Relaxed surfaces of Na3As (P63cm)

Miller indices refer to the conventional cell with roughly a = 8.7 Å, c = 8.9 Å. A slab's termination, or an adsorbate's site, needn't be the most stable one. Unless it was free, the lattice is the bulk crystal's, which may come from another functional.

A (0001) slab (12 As and 36 Na atoms), relaxed in r2SCAN+rVV10 with the first 24 atoms held:
48
Lattice="8.7007 0 0 -4.3503 7.535 0 0 0 31.2232" pbc="T T F"
Na 2.673 0 11.874
Na -1.336 2.315 11.874
Na 3.014 5.22 11.874
Na 4.35 2.512 13.207
Na 0 5.023 13.207
As 5.817 0 13.38
As 1.442 2.497 13.38
As -2.909 5.038 13.38
Na 0 0 13.703
Na 3.101 0 14.884
Na -1.551 2.686 14.884
Na 2.8 4.849 14.884
Na 6.028 0 16.339
Na 1.336 2.315 16.339
Na -3.014 5.22 16.339
Na 4.35 2.512 17.671
Na 0 5.023 17.671
As 2.883 0 17.844
As -1.442 2.497 17.844
As 2.909 5.038 17.844
Na 0 0 18.167
Na 5.599 0 19.349
Na 1.551 2.686 19.349
Na -2.8 4.849 19.349
Na 6.181 0 7.489
Na 1.26 2.182 7.489
Na -3.091 5.353 7.489
Na 4.35 2.512 8.655
Na 0 5.023 8.655
As 2.868 0 8.889
As -1.434 2.484 8.889
As 2.916 5.051 8.889
Na 0 0 9.454
Na 5.541 0 10.423
Na 1.58 2.736 10.423
Na -2.771 4.799 10.423
Na 2.587 0 20.783
Na -1.293 2.24 20.783
Na 3.057 5.295 20.783
Na 4.35 2.512 22.046
Na 0 5.023 22.046
As 5.834 0 22.34
As 1.433 2.482 22.34
As -2.917 5.053 22.34
Na 0 0 22.787
Na 3.136 0 23.715
Na -1.568 2.715 23.715
Na 2.783 4.82 23.715

A (11-20) slab (18 As and 54 Na atoms), relaxed in r2SCAN+rVV10:
72
Lattice="8.9287 0 0 0 15.07 0 0 0 27.871" pbc="T T F"
Na 6.687 2.512 7.478
Na 6.693 7.535 7.477
Na 6.687 12.558 7.478
Na 0.647 0 8.877
Na 3.796 0 8.852
Na 0.651 5.032 8.86
Na 3.8 5.014 8.87
Na 0.651 10.038 8.86
Na 3.8 10.057 8.87
As 6.686 0 8.954
As 6.69 5.024 8.954
As 6.69 10.046 8.954
As 2.224 2.512 10.129
As 2.225 7.535 10.13
As 2.224 12.558 10.129
Na 5.174 2.499 10.336
Na 8.203 2.524 10.326
Na 5.174 7.535 10.319
Na 8.203 7.535 10.343
Na 8.203 12.546 10.326
Na 5.174 12.571 10.336
Na 2.248 0 11.668
Na 2.214 5.023 11.668
Na 2.214 10.047 11.668
Na 6.711 0 11.827
Na 6.677 5.024 11.827
Na 6.677 10.046 11.827
Na 0.716 2.497 13.18
Na 3.737 2.526 13.198
Na 0.713 7.535 13.204
Na 3.734 7.535 13.173
Na 3.737 12.544 13.198
Na 0.716 12.573 13.18
As 6.69 2.512 13.288
As 6.689 7.535 13.289
As 6.69 12.558 13.288
As 2.224 0 14.582
As 2.226 5.023 14.583
As 2.226 10.047 14.583
Na 5.177 0 14.667
Na 8.199 0 14.698
Na 5.18 5.038 14.691
Na 8.202 5.009 14.673
Na 5.18 10.032 14.691
Na 8.202 10.061 14.673
Na 2.213 2.511 16.044
Na 2.247 7.535 16.044
Na 2.213 12.559 16.044
Na 6.679 2.512 16.203
Na 6.713 7.535 16.203
Na 6.679 12.558 16.203
Na 3.738 0 17.528
Na 0.71 5.036 17.535
Na 3.739 5.011 17.545
Na 0.71 10.034 17.535
Na 3.739 10.059 17.545
Na 0.709 0 17.552
As 6.689 0 17.741
As 6.688 5.023 17.742
As 6.688 10.047 17.742
As 2.226 2.511 18.917
As 2.221 7.535 18.917
As 2.226 12.559 18.917
Na 5.115 2.503 19.011
Na 8.264 2.522 19.001
Na 5.111 7.535 18.994
Na 8.26 7.535 19.019
Na 8.264 12.549 19.001
Na 5.115 12.567 19.011
Na 2.229 0 20.394
Na 2.223 5.023 20.393
Na 2.223 10.047 20.393

A (21-30) slab (24 As and 72 Na atoms), relaxed in r2SCAN+rVV10 with the first 40 atoms held:
96
Lattice="8.9287 0 0 0 23.0199 0 0 0 28.1105" pbc="T T F"
Na 8.196 12.21 12.025
Na 0.721 4.17 12.082
As 6.691 4.369 12.151
Na 3.732 4.575 12.222
As 2.227 12.045 12.168
Na 2.054 19.731 12.157
Na 6.518 19.731 12.157
Na 5.186 11.886 12.306
Na 8.196 6.935 13.04
Na 0.721 22.644 12.957
As 2.227 7.141 13.111
Na 2.054 14.798 13.106
Na 6.518 14.798 13.106
As 6.691 22.484 13.095
Na 5.186 7.34 13.18
Na 3.732 22.32 13.238
Na 5.186 2.149 13.832
Na 3.732 17.501 13.858
As 2.227 2.189 14.039
Na 2.55 9.866 14.055
Na 7.014 9.866 14.055
As 6.691 17.542 14.072
Na 8.196 2.23 14.253
Na 0.721 17.582 14.279
Na 0.721 12.391 14.93
Na 8.196 20.431 14.873
Na 2.054 4.933 15.005
Na 6.518 4.933 15.005
As 6.691 12.59 14.999
As 2.227 20.267 15.016
Na 3.732 12.796 15.07
Na 5.186 20.107 15.154
Na 0.721 7.845 15.805
As 6.691 7.686 15.943
Na 8.196 15.157 15.888
Na 2.054 0 15.954
Na 6.518 0 15.954
As 2.227 15.362 15.959
Na 5.186 15.562 16.028
Na 3.732 7.521 16.086
Na 6.67 21.336 7.499
Na 3.951 1.349 7.996
Na 6.747 16.405 8.378
Na 0.774 0.67 8.526
As 6.792 1.026 8.503
Na 8.532 3.459 8.613
Na 6.653 11.532 9.31
Na 0.715 19.054 9.298
As 2.353 3.623 9.372
As 6.745 19.103 9.367
Na 3.864 19.348 9.437
Na 5.262 3.462 9.624
Na 2.129 6.299 10.133
Na 0.646 14.465 10.191
As 2.226 21.785 10.198
Na 6.604 6.686 10.302
As 6.69 14.23 10.315
Na 8.145 21.699 10.312
Na 5.145 22.26 10.313
Na 3.791 14.169 10.443
Na 3.774 9.487 11.138
As 2.237 16.93 11.105
Na 5.187 16.96 11.057
Na 2.518 1.513 11.196
Na 7.207 1.648 11.243
As 6.666 9.369 11.263
Na 8.199 17.081 11.372
Na 0.627 9.464 11.517
Na 5.091 10.267 16.593
Na 3.735 2.651 16.738
As 2.202 10.362 16.848
Na 2.743 18.083 16.867
Na 6.983 18.218 16.915
As 6.702 2.801 17.006
Na 8.238 10.244 16.973
Na 0.722 2.771 17.053
Na 8.256 5.562 17.668
As 2.226 5.501 17.796
Na 2.14 13.045 17.808
Na 0.681 20.492 17.798
Na 3.681 21.052 17.799
Na 5.11 5.266 17.92
As 6.69 20.966 17.913
Na 6.593 13.433 17.977
Na 0.797 16.269 18.486
Na 8.328 0.384 18.674
As 2.28 0.628 18.744
As 6.818 16.108 18.739
Na 5.179 0.677 18.813
Na 2.188 8.2 18.801
Na 4.067 16.272 19.497
As 2.328 18.705 19.608
Na 5.238 19.061 19.585
Na 2.282 3.326 19.733
Na 8.416 18.383 20.115
Na 2.206 21.415 20.612

A (11-21) slab (18 As and 54 Na atoms), relaxed in r2SCAN+rVV10 with the first 27 atoms held:
72
Lattice="12.4669 0 0 3.3585 12.006 0 0 0 26.1808" pbc="T T F"
Na 14.239 10.802 10.949
Na 14.429 7.575 11.321
Na 11.182 11.855 11.321
Na 4.788 3.632 11.592
Na 0.719 0.545 11.882
Na 4.668 0.389 11.98
Na 1.632 4.391 11.98
Na 10.149 4.329 12.153
Na 6.903 8.608 12.153
Na 11.418 8.662 12.197
As 10.02 1.278 12.715
As 6.983 5.298 12.693
As 3.93 9.305 12.715
As 2.762 2.096 13.374
As 12.193 6.116 13.352
As 9.175 10.095 13.352
Na 9.176 6.961 13.799
Na 7.866 2.815 13.935
Na 4.829 6.817 13.935
Na 12.212 2.712 14.106
Na 5.902 11.03 14.106
Na 14.615 11.088 14.153
Na 14.239 7.897 14.553
Na 11.441 11.585 14.553
Na 4.808 3.647 14.86
Na 4.998 0.421 15.232
Na 1.751 4.7 15.232
Na 8.083 2.826 7.776
Na 4.899 7.023 7.776
Na 9.615 7.295 7.945
Na 14.346 10.883 7.872
Na 4.54 3.445 8.02
Na 13.629 7.181 7.991
Na 10.588 11.191 7.991
Na 12.772 3.426 8.155
Na 6.74 11.377 8.155
As 0.614 0.466 8.91
As 10.049 4.467 8.946
As 7.009 8.474 8.946
As 5.845 1.292 9.344
As 2.819 5.28 9.344
As 12.2 9.255 9.364
Na 10.867 1.926 9.992
Na 2.712 2.057 10.001
Na 4.782 9.946 9.992
Na 7.988 6.06 10.108
Na 11.854 6.185 10.283
Na 9.15 9.75 10.283
Na 7.849 3.007 10.781
Na 5.01 6.749 10.781
Na 11.189 8.489 15.33
Na 7.17 5.439 15.752
Na 9.986 1.56 15.929
Na 4.193 9.196 15.929
Na 11.214 5.364 15.975
Na 8.187 9.355 15.975
Na 1.989 1.509 16.148
As 6.951 2.145 16.731
As 3.938 6.116 16.731
As 13.32 10.106 16.698
As 12.168 2.928 17.134
As 6.097 10.929 17.134
As 9.125 6.923 17.15
Na 15.782 11.973 17.847
Na 8.396 0.061 18.044
Na 2.321 8.069 18.044
Na 9.484 4.069 18.053
Na 5.607 4.254 18.127
Na 6.474 8.037 18.053
Na 4.768 0.533 18.262
Na 1.798 4.448 18.262
Na 11.16 8.466 18.319
